Relaxed structures: amorphous Ge18Ag7Te75

A learned potential made each cell by melting and quenching, and DFT then relaxed it at 0 K.

A cell of the glass, with its volume free (Ag6Ge18Te74), relaxed in r2SCAN+rVV10:
98
Lattice="14.6472 0 0 0 14.6472 0 0 0 14.6472" pbc="T T T"
Te 12.859 1.899 0.102
Te 8.029 5.142 0.12
Ge 3.144 8.012 0.199
Te 0.587 8.906 0.189
Te 9.281 11.124 0.199
Te 13.343 12.377 0.374
Ge 2.862 10.954 0.602
Ge 4.839 13.678 0.622
Ag 8.283 1.004 1.2
Te 1.013 1.898 1.172
Te 5.542 11.227 1.191
Te 0.294 5.002 1.545
Te 12.859 7.145 1.492
Te 6.606 3.224 1.676
Ge 9.346 13.364 1.813
Ag 11.678 3 2.335
Ge 4.907 5.939 2.391
Te 11.917 13.889 2.369
Te 4.334 0.703 2.491
Te 7.869 8.481 2.453
Te 1.435 12.197 2.573
Te 10.673 5.595 2.741
Te 3.408 8.225 2.842
Te 11.746 9.969 3.306
Te 9.681 1.392 3.505
Te 0.468 0.974 3.71
Te 3.302 4.294 3.828
Ag 5.829 11.586 3.911
Te 0.637 7.842 4.11
Ge 9.294 9.912 4.171
Te 8.432 12.444 4.184
Te 8.38 4.199 4.296
Te 6.8 6.71 4.383
Te 3.407 12.99 4.397
Te 13.42 3.03 4.586
Ag 0.709 5.08 4.821
Ag 12.124 12.552 4.751
Te 11.945 5.964 5.24
Te 6.484 0.716 5.294
Ge 13.167 9.132 5.444
Te 14.553 11.505 5.812
Te 5.697 9.678 5.99
Te 4.958 4.157 6.144
Te 3.025 10.651 6.1
Ag 1.748 7.184 6.45
Te 9.124 8.625 6.407
Te 4.148 1.478 6.566
Te 9.698 4.795 6.737
Te 10.39 0.906 6.95
Te 10.674 12.637 7.084
Te 1.197 3.692 7.299
Te 14.196 0.261 7.433
Ge 7.79 1.132 7.524
Te 11.476 9.679 7.611
Ge 13.284 2.853 7.686
Te 3.963 6.534 7.892
Te 5.044 12.805 7.977
Te 7.372 3.573 8.362
Te 14.186 11.145 8.529
Te 12.014 6.081 8.792
Te 0.165 7.401 8.978
Te 6.123 10.132 9.039
Ge 12.611 13.417 9.036
Te 2.741 8.963 9.139
Te 7.314 13.907 9.31
Ge 1.9 5.292 9.35
Te 6.957 7.268 9.511
Ge 1.445 0.619 9.609
Te 2.722 12.769 9.679
Te 10.599 0.645 10.035
Te 4.91 2.644 10.121
Te 9.294 10.958 10.466
Te 13.247 2.597 10.656
Te 9.373 7.241 10.844
Te 10.961 4.488 10.862
Te 14.336 14.202 11.415
Te 11.857 11.215 11.481
Ge 4.47 13.602 11.651
Te 0.64 4.206 11.924
Te 3.283 8.809 11.929
Te 3.083 1.516 12.003
Te 5.707 10.883 11.999
Te 0.425 11.526 11.954
Te 4.932 6.142 12.108
Te 6.576 3.679 12.176
Te 0.165 8.08 12.207
Ge 8.18 12.278 12.486
Te 10.764 14.078 12.666
Te 8.537 8.249 13.324
Te 9.995 2.033 13.503
Te 6.611 0.242 13.744
Te 11.807 6.09 13.685
Te 2.676 13.23 13.715
Ge 13.674 4.292 14.006
Ge 4.94 2.477 14.127
Ge 11.849 10.288 14.126
Te 3.032 5.309 14.225
Ge 6.253 7.151 14.416

A cell of the glass, with its volume free (Ag8Ge18Te76), relaxed in r2SCAN+rVV10:
102
Lattice="14.9066 0 0 0 14.9066 0 0 0 14.9066" pbc="T T T"
Te 4.886 11.655 0.347
Te 7.17 6.998 0.577
Te 6.771 0.496 0.738
Ag 0.046 0.194 0.867
Ge 0.383 8.935 0.927
Te 1.106 4.86 0.964
Ag 13.205 5.082 1.275
Te 12.722 7.872 1.34
Ge 7.4 4.414 1.378
Te 13.624 12.581 1.366
Te 4.54 7.485 1.535
Te 8.389 12.676 1.63
Ge 4.32 14.424 1.569
Te 10.073 10.392 1.776
Te 1.233 11.366 2.205
Ag 14.462 2.701 2.357
Te 1.54 7.082 2.616
Ag 8.36 8.412 2.59
Te 10.641 1.685 2.659
Te 3.385 1.937 2.686
Te 4.236 10.669 2.891
Te 9.531 5.885 3.198
Ag 11.934 11.388 3.428
Te 1.058 0.365 3.458
Te 11.863 4.16 3.543
Te 8.008 1.808 3.604
Te 5.176 5.51 3.997
Te 4.958 13.365 4.014
Te 13.066 14.2 4.286
Te 6.918 9.48 4.66
Te 9.338 12.646 4.767
Te 13.797 6.692 4.945
Te 4.995 1.436 4.98
Te 0.366 2.791 5.19
Ge 4.938 7.77 5.327
Te 13.573 10.297 5.325
Te 2.775 9.279 5.53
Ge 8.81 0.204 5.594
Ge 8.731 5.972 5.772
Te 6.607 4.396 6.181
Te 11.672 8.002 6.243
Ge 12.792 12.579 6.324
Ag 13.493 1.14 6.435
Te 3.107 14.404 6.466
Te 10.665 1.826 6.621
Te 8.356 8.4 6.802
Te 14.562 5.043 7.004
Te 10.76 5.36 7.237
Te 10.395 12.371 7.347
Te 6.919 0.171 7.4
Ge 4.055 3.325 7.506
Te 2.665 5.741 7.45
Te 1.44 12.342 7.451
Te 5.777 11.418 7.598
Te 5.281 7.171 7.908
Ge 3.938 9.544 7.963
Te 1.963 1.527 8.262
Te 13.766 13.935 8.453
Te 14.4 8.576 8.655
Ge 11.522 0.618 8.833
Te 7.841 2.632 8.787
Ge 2.285 10.802 9.448
Ge 5.489 13.286 9.545
Te 13.297 2.521 9.711
Te 8.36 5.579 9.718
Te 5.322 3.02 9.938
Te 12.624 6.503 10.15
Te 1.337 6.641 10.156
Te 7.951 12.223 10.197
Te 10.164 7.992 10.537
Te 14.797 10.561 10.534
Te 3.157 0.724 10.676
Te 9.847 0.603 10.902
Ge 7.683 9.621 10.999
Te 11.41 10.514 11.037
Te 5.062 9.141 11.33
Te 3.923 11.737 11.349
Te 11.673 4.025 11.464
Te 2.698 4.506 11.672
Te 0.986 14.017 11.68
Te 6.686 6.136 11.892
Te 11.907 13.905 11.926
Ag 13.852 0.971 12.076
Te 14.509 7.307 12.389
Ge 7.158 3.563 12.681
Ge 8.199 12.774 12.815
Te 0.612 3.1 13.101
Te 6.13 14.346 13.105
Ge 13.491 4.82 13.522
Te 8.033 10.232 13.591
Te 1.959 8.586 13.711
Ge 10.953 10.305 13.765
Te 13.639 11.206 13.832
Te 3.797 6.021 14.015
Te 11.123 7.622 13.983
Te 9.317 4.092 14.307
Te 2.334 14.499 14.277
Te 10.224 13.657 14.403
Ge 2.244 11.756 14.476
Te 5.181 3.525 14.623
Ag 10.031 1.493 14.717
Te 13.077 1.908 14.713

A cell of the glass, with its volume free (Ag6Ge18Te74), relaxed in r2SCAN+rVV10:
98
Lattice="14.8181 0 0 0 14.8181 0 0 0 14.8181" pbc="T T T"
Te 8.503 7.249 0.015
Te 14.112 9.882 0.221
Te 4.837 5.242 0.281
Te 6.793 3.078 0.64
Te 12.536 7.175 0.615
Te 5.452 10.137 0.605
Te 0.464 12.579 0.604
Ge 12.215 3.278 0.67
Te 8.818 14.493 1.077
Te 1.189 3.444 1.24
Ag 9.049 4.775 1.203
Te 13.079 0.9 1.297
Te 10.222 8.803 1.903
Te 6.103 7.418 2.002
Te 5.168 1.691 2.451
Te 2.93 9.895 2.474
Te 7.132 12.958 2.626
Te 11.45 4.793 2.728
Te 0.306 6.854 2.681
Ag 10.692 0.638 2.87
Ge 0.09 9.541 2.897
Te 2.705 12.53 3.322
Te 13.008 12.486 3.455
Te 8.216 10.577 3.557
Te 1.984 2.082 3.668
Te 7.27 5.223 3.659
Ge 5.285 3.61 4.219
Te 12.227 9.721 4.176
Te 14.044 2.649 4.453
Te 10.875 2.783 4.609
Te 3.049 4.851 4.618
Ge 7.101 0.505 4.87
Ag 0.35 12.996 5.103
Te 10.99 13.681 5.163
Te 4.23 7.507 5.287
Te 14.609 6.479 5.382
Te 11.85 6.969 5.553
Te 8.748 7.781 5.627
Te 4.237 11.888 5.592
Ge 10.034 11.174 5.703
Ge 14.649 0.606 6.016
Te 4.764 14.625 6.131
Ge 6.6 6.138 6.213
Te 0.59 9.375 6.385
Te 6.169 2.631 6.459
Te 7.704 12.27 7.042
Te 8.793 14.808 7.086
Te 1.656 2.061 7.377
Te 1.525 11.981 7.442
Ag 12.963 8.454 7.746
Te 2.722 8.044 7.753
Te 12.733 0.924 7.891
Te 8.65 4.394 7.964
Ge 9.085 8.411 8.122
Te 10.93 10.22 8.322
Te 12.564 3.719 8.46
Te 0.386 4.618 8.637
Te 6.755 9.452 8.631
Te 13.773 12.144 8.841
Te 4.103 3.967 9.089
Te 5.291 6.542 9.167
Te 1.867 0.278 9.5
Te 9.819 6.359 9.584
Ge 7.901 11.671 9.679
Te 6.275 0.873 9.851
Te 13.616 6.907 9.934
Te 5.309 12.594 9.885
Ge 7.927 2.959 10.136
Ge 14.085 14.674 10.068
Te 10.114 1.543 10.477
Te 1.128 8.348 10.506
Te 2.349 3.899 11.248
Ge 14.411 10.778 11.212
Ge 11.579 3.613 11.293
Te 1.858 12.262 11.316
Te 4.138 9.553 11.392
Te 10.752 12.626 11.43
Te 5.454 7.017 11.89
Te 13.716 2.081 12.143
Ag 2.502 6.462 12.109
Te 11.057 9.689 12.095
Te 7.229 4.377 12.177
Te 7.512 0.107 12.269
Ge 6.018 12.773 12.413
Te 13.119 12.879 12.968
Te 4.305 2.908 13.133
Te 10.893 6.91 13.149
Te 7.423 10.691 13.227
Ge 11.915 0.561 13.675
Ge 2.386 11.876 13.814
Ag 9.318 12.792 13.824
Te 13.963 4.494 13.871
Ge 3.358 9.562 13.896
Te 10.156 2.904 13.971
Te 4.318 13.607 14.181
Te 2.119 1.487 14.393
Ge 11.538 11.048 14.472
Te 2.406 7.265 14.734

A cell of the glass, with its volume free (Ag8Ge18Te76), relaxed in r2SCAN+rVV10:
102
Lattice="14.9416 0 0 0 14.9416 0 0 0 14.9416" pbc="T T T"
Te 6.343 7.761 0.048
Te 14.766 8.113 0.151
Te 2.857 4.539 0.32
Te 13.853 4.467 0.33
Te 14.478 0.467 0.728
Te 5.157 12.045 0.929
Ge 7.375 3.501 1.003
Ag 8.856 7.572 1.252
Te 10.374 2.575 1.447
Ag 4.618 9.394 1.468
Te 12.542 9.855 1.526
Te 5.32 5.171 1.869
Te 7.499 14.598 1.922
Ge 13.159 2.348 2.076
Te 11.463 7.292 2.124
Te 0.826 11.967 2.066
Te 3.631 1.137 2.251
Te 11.39 13.399 2.267
Te 2.591 8.003 2.675
Te 8.126 5.63 3.144
Ge 5.05 13.878 3.094
Te 8.952 12.413 3.153
Te 7.858 1.756 3.729
Ge 1.595 10.159 3.745
Te 14.598 5.728 3.757
Te 6.598 8.543 3.805
Ge 4.928 2.758 3.998
Te 14.914 3.022 4.091
Ge 12.473 11.301 4.149
Te 12.11 0.308 4.293
Ge 12.097 6.211 4.557
Te 10.176 9.841 4.609
Ge 4.266 7.144 4.691
Te 5.864 11.086 4.694
Te 0.187 14.163 4.792
Te 10.528 4.112 5.02
Te 2.796 4.222 5.294
Te 14.591 9.512 5.405
Ge 3.328 10.795 5.368
Te 2.856 13.382 5.659
Te 5.867 0.719 5.816
Ag 1.201 7.08 5.977
Te 7.875 7.254 6.148
Te 11.685 13.142 6.556
Te 12.397 2.685 6.67
Te 8.191 13.135 6.67
Te 4.93 5.155 6.934
Te 12.118 7.362 6.93
Te 3.474 8.618 6.852
Ge 9.252 10.768 6.899
Ge 14.243 13.246 7.087
Ag 9.964 5.696 7.473
Te 7.593 2.457 7.656
Te 14.386 5.617 7.66
Te 4.029 0.01 7.999
Te 7.43 9.252 8.008
Te 0.359 11.061 8.11
Te 1.462 3.265 8.233
Te 11.509 10.776 8.258
Ge 3.886 3.899 8.948
Te 14.563 0.05 8.958
Te 11.616 3.028 9.318
Te 7.91 13.113 9.516
Te 9.794 0.322 9.646
Te 8.931 4.31 9.571
Te 5.565 1.865 9.65
Te 6.495 6.19 9.77
Te 0.078 7.328 9.792
Te 4.668 11.879 9.918
Te 1.105 12.847 10.364
Te 10.372 8.185 10.677
Ge 10.588 10.987 10.855
Te 11.944 14.022 10.94
Te 0.819 2.842 11.058
Te 4.081 5.404 11.098
Ag 7.654 8.144 11.271
Te 4.324 9.634 11.475
Te 1.538 9.83 11.456
Te 3.299 1.076 11.64
Te 13.286 6.073 11.554
Ag 1.11 5.406 11.859
Te 13.12 10.337 11.851
Ge 4.731 13.671 11.957
Te 11.966 2.148 12.55
Te 7.265 13.419 12.684
Te 7.925 1.275 12.797
Te 14.821 13.832 12.838
Ge 11.866 8.179 12.989
Ag 4.353 3.425 13.1
Te 7.603 4.34 13.331
Te 7.291 9.908 13.296
Te 10.792 13.116 13.402
Ge 14.485 2.274 13.636
Te 9.946 5.885 13.617
Te 2.18 6.908 13.877
Ge 13.286 11.926 14.042
Te 3.269 13.049 14.122
Ge 11.44 3.892 14.386
Ag 10.141 0.622 14.467
Te 1.288 10.499 14.593
Te 5.757 1.586 14.673
Te 9.729 9.825 14.736

A cell of the glass, with its volume free (Ag6Ge18Te74), relaxed in r2SCAN+rVV10:
98
Lattice="14.7706 0 0 0 14.7706 0 0 0 14.7706" pbc="T T T"
Te 10.038 2.592 0.427
Ge 10.355 8.038 0.515
Te 2.407 3.465 0.754
Te 6.017 5.813 0.85
Te 4.424 14.35 1.018
Te 11.67 12.589 1.056
Ge 1.576 0.846 1.227
Ge 2.712 10.885 1.276
Ge 6.835 0.508 1.445
Te 13.626 1.549 1.378
Te 12.739 8.557 1.625
Te 0.695 12.451 1.721
Te 1.72 8.496 1.83
Te 7.089 11.465 1.81
Ag 13.364 4.312 1.889
Ag 4.271 7.488 2.244
Te 6.677 2.97 2.525
Ge 4.023 3.142 2.795
Te 8.796 7.799 2.77
Ge 4.553 11.743 2.92
Te 12.103 10.799 3.15
Te 7.825 13.65 3.343
Te 10.944 14.527 3.531
Ag 12.759 6.646 3.704
Te 13.637 0.469 3.997
Te 0.273 5.052 4.03
Te 10.239 5.457 3.957
Te 3.583 5.386 4.147
Te 5.291 9.366 4.119
Te 2.952 1.231 4.298
Ge 1.386 9.317 4.349
Te 1.556 11.967 4.471
Ge 10.288 8.941 4.74
Te 6.253 5.659 4.935
Ag 14.218 2.844 5.387
Te 5.533 12.844 5.428
Te 9.48 1.543 5.502
Te 13.949 8.648 5.661
Te 8.42 10.632 5.652
Te 5.308 0.906 5.801
Te 11.463 3.476 5.83
Te 3.315 8.356 5.859
Te 12.179 12.626 6.421
Te 9.283 6.786 6.545
Te 0.602 6.541 6.832
Te 3.375 12.035 6.968
Te 1.322 0.351 7.214
Te 5.959 4.008 7.196
Te 3.182 4.175 7.579
Te 8.032 14.514 7.583
Te 10.19 10.851 7.761
Ge 11.087 5.245 7.973
Te 14.243 11.657 7.964
Te 0.104 2.689 8.19
Ag 3.869 14.468 8.386
Te 6 8.521 8.488
Te 12.333 1.388 8.61
Te 1.565 8.162 9.095
Te 8.716 8.31 9.113
Te 12.256 8.281 9.076
Te 8.922 4.175 9.155
Te 6.417 12.778 9.246
Ge 0.42 13.762 9.292
Te 4.948 1.771 9.812
Te 9.845 14.494 9.855
Ge 8.819 12.032 10.026
Te 2.896 5.261 10.171
Te 2.45 12.692 10.411
Te 13.687 4.901 10.486
Ge 14.243 7.469 10.549
Te 12.322 10.809 10.494
Ge 13.561 0.35 10.685
Te 5.001 9.808 10.682
Te 6.11 5.737 11.334
Te 2.752 2.651 11.438
Te 10.249 3.094 11.376
Te 6.549 0.373 11.629
Ge 10.988 5.813 11.926
Te 0.431 10.764 12.121
Te 11.887 13.668 12.125
Ge 4.873 7.817 12.413
Te 8.597 11.211 12.49
Te 0.249 4.092 12.833
Te 10.999 9.613 12.753
Te 13.258 1.905 12.851
Te 8.371 6.259 13.018
Te 13.888 8.307 13.041
Te 2.542 6.895 13.106
Ge 3.786 13.504 13.119
Ge 8.529 3.645 13.33
Te 6.206 2.444 13.482
Te 3.024 10.735 13.459
Te 1.335 14.644 13.452
Ge 4.305 4.666 13.598
Ag 13.95 12.766 14.057
Te 8.881 0.106 14.544
Te 11.511 5.56 14.692
Te 5.989 8.567 14.66

A cell of the glass, with its volume free (Ag8Ge18Te76), relaxed in r2SCAN+rVV10:
102
Lattice="15.0606 0 0 0 15.0606 0 0 0 15.0606" pbc="T T T"
Te 10.754 5.77 0.124
Ge 12.484 11.236 0.143
Te 4.316 11.553 0.104
Te 14.454 2.672 0.332
Te 4.849 14.365 0.371
Te 3.721 8.47 0.552
Te 6.524 2.601 0.733
Te 3.038 4.646 0.653
Te 10.059 10.374 0.748
Ge 14.879 5.501 0.9
Te 1.762 14.688 1.227
Ag 12.082 3.64 1.385
Te 7.588 13.338 1.42
Te 13.903 0.059 1.551
Te 6.689 6.867 1.558
Te 12.792 7.049 1.664
Te 0.628 10.595 1.802
Ge 9.043 5.844 2.157
Ge 4.811 3.801 2.393
Ge 1.266 2.411 2.574
Te 13.389 11.989 2.556
Te 7.985 1.023 2.764
Ge 4.063 11.621 2.764
Te 10.073 12.14 2.892
Te 1.307 5.178 3.112
Te 3.618 9.166 3.48
Ge 5.167 0.015 3.73
Te 8.82 3.677 3.841
Te 10.32 7.454 3.793
Te 6.426 12.22 3.752
Te 2.501 13.638 3.774
Te 11.502 2.88 3.913
Te 5.788 5.608 3.962
Te 3.568 2.31 4.137
Te 14.601 1.086 4.265
Te 14.283 8.496 4.499
Te 7.922 8.423 5.102
Ag 11.458 5.334 5.174
Ag 9.698 10.659 5.261
Te 11.141 14.862 5.424
Ag 1.753 9.02 5.645
Te 14.086 6.014 5.814
Ag 8.364 14.79 5.777
Ge 12.113 9.59 5.871
Te 3.02 6.519 6.236
Te 5.771 0.467 6.338
Te 5.537 9.895 6.376
Te 3.662 13.254 6.779
Te 0.765 2.17 6.857
Te 7.841 3.31 7.066
Te 8.743 12.391 7.237
Te 13.34 11.496 7.276
Ge 11.275 13.072 7.368
Ge 8.397 7.387 7.506
Te 1.819 11.037 7.51
Ge 11.126 1.546 7.64
Te 9.903 5.221 7.557
Te 13.417 3.157 7.721
Te 12.242 7.607 7.787
Ge 4.34 8.05 8.008
Te 1.326 5.784 8.382
Te 9.937 9.186 8.686
Te 1.065 15.018 8.673
Te 6.284 10.853 8.915
Te 6.394 6.708 8.996
Ge 5.215 13.453 9.03
Ge 3.515 10.236 9.405
Te 11.601 14.616 9.435
Ge 7.183 2.812 9.571
Ge 14.702 8.141 9.555
Te 4.565 2.889 9.724
Te 7.96 0.394 10.096
Te 10.842 3.27 10.48
Te 3.152 6.238 10.494
Te 14.41 0.91 10.596
Te 14.023 5.706 10.612
Te 14.903 11.656 10.775
Te 3.505 12.483 10.956
Te 2.078 8.728 11.176
Te 9.077 8.274 11.313
Te 8.452 4.388 11.387
Te 0.993 2.928 11.691
Te 13.396 9.449 11.78
Te 10.328 10.629 12.09
Te 7.943 12.144 12.087
Ge 4.67 2.179 12.218
Ag 5.355 10.964 12.325
Te 6.571 0.329 12.528
Te 5.02 8.267 12.826
Te 12.225 2.611 12.877
Te 2.517 1.011 13.004
Te 13.462 6.558 13.188
Ag 8.222 2.51 13.38
Te 0.627 12.214 13.408
Te 12.336 13.229 13.468
Te 5.188 4.335 13.602
Te 9.742 14.209 13.775
Te 7.598 8.185 13.989
Te 1.015 7.485 14.378
Ge 14.649 10.022 14.434
Ag 7.193 11.003 14.602
Te 10.427 1.746 14.845
